Relaxed surfaces of Sr3Cu2In3 (C2/m)

Miller indices refer to the conventional cell with roughly a = 18.7 Å, b = 4.4 Å, c = 5.7 Å, beta = 100.0°. A slab's termination, or an adsorbate's site, needn't be the most stable one. Unless it was free, the lattice is the bulk crystal's, which may come from another functional.

A (100) slab (2 Cu, 3 In and 3 Sr atoms), relaxed in RPBE with the first 3 atoms held:
8
Lattice="4.3751 0 0 0 5.8618 0 0 0 22.0879" pbc="T T F"
Cu 0 2.536 10.052
Sr 0 5.32 11.43
In 2.188 2.315 11.654
In 0 4.217 7.843
Sr 2.188 1.092 7.927
Cu 2.188 3.809 9.361
In 2.188 5.052 14.231
Sr 0 2.188 14.415

A (100) slab (2 Cu, 3 In and 3 Sr atoms), relaxed in RPBE with the first 4 atoms held:
8
Lattice="4.3751 0 0 0 5.8618 0 0 0 22.0879" pbc="T T F"
In 0 4.217 6.593
Sr 2.188 1.092 6.677
Cu 2.188 3.809 8.111
Cu 0 2.536 8.802
Sr 0 5.362 10.102
In 2.188 2.39 10.491
In 2.188 5.062 12.944
Sr 0 2.192 13.2

A (100) slab with N added as an adsorbate (4 Cu, 6 In, 1 N and 6 Sr atoms), relaxed in RPBE with the first 8 atoms held:
17
Lattice="4.3751 5.8618 0 -4.3751 5.8618 0 0 0 22.0879" pbc="T T F"
In 0 4.217 6.593
In 0 10.079 6.593
Sr -2.188 6.954 6.677
Sr 2.188 6.954 6.677
Cu -2.188 3.809 8.111
Cu 2.188 3.809 8.111
Cu 0 2.536 8.802
Cu 0 8.398 8.802
Sr 0.005 5.382 10.164
Sr -0.002 11.216 10.199
In -2.194 8.242 10.454
In 2.195 8.249 10.455
N 0.003 11.135 12.813
In -2.132 5.232 12.995
In 2.138 5.231 12.997
Sr 0.004 8.561 13.116
Sr -0.001 1.974 13.163

A (100) slab with N added as an adsorbate (4 Cu, 6 In, 1 N and 6 Sr atoms), relaxed in RPBE with the first 8 atoms held:
17
Lattice="4.3751 5.8618 0 -4.3751 5.8618 0 0 0 22.0879" pbc="T T F"
Sr 0 2.188 6.423
Sr 0 8.05 6.423
In -2.188 5.052 6.607
In 2.188 5.052 6.607
In -2.188 8.177 9.184
In 2.188 8.177 9.184
Sr 0 5.32 9.407
Sr 0 11.181 9.407
Cu 0 2.454 10.824
Cu 0 8.255 10.852
Cu -2.151 3.82 11.472
Cu 2.151 3.82 11.472
N 0 7.813 12.726
Sr -2.142 6.817 13.024
Sr 2.142 6.817 13.024
In 0 3.879 13.146
In 0 9.937 13.236

A (100) slab with N added as an adsorbate (4 Cu, 6 In, 1 N and 6 Sr atoms), relaxed in RPBE with the first 8 atoms held:
17
Lattice="4.3751 5.8618 0 -4.3751 5.8618 0 0 0 22.0879" pbc="T T F"
In 0 4.217 6.593
In 0 10.079 6.593
Sr -2.188 6.954 6.677
Sr 2.188 6.954 6.677
Cu -2.188 3.809 8.111
Cu 2.188 3.809 8.111
Cu 0 2.536 8.802
Cu 0 8.398 8.802
Sr -0.25 5.306 10.246
Sr 0.249 11.168 10.245
In 2.187 7.967 10.372
In -2.188 8.416 10.544
N -2.189 3.906 11.922
In 2.188 5.501 12.799
Sr -0.218 2.755 13.062
Sr 0.218 8.616 13.062
In -2.189 5.78 13.192

A (100) slab (4 Cu, 6 In and 6 Sr atoms), relaxed in RPBE with the first 8 atoms held:
16
Lattice="4.3751 5.8618 0 -4.3751 5.8618 0 0 0 22.0879" pbc="T T F"
In 0 4.217 6.593
In 0 10.079 6.593
Sr -2.188 6.954 6.677
Sr 2.188 6.954 6.677
Cu -2.188 3.809 8.111
Cu 2.188 3.809 8.111
Cu 0 2.536 8.802
Cu 0 8.398 8.802
Sr 0 5.402 10.034
Sr 0 11.2 10.138
In -2.207 8.268 10.503
In 2.207 8.268 10.503
In -1.919 5.004 12.966
In 1.919 5.004 12.966
Sr 0 1.994 13.236
Sr 0 8.159 13.201
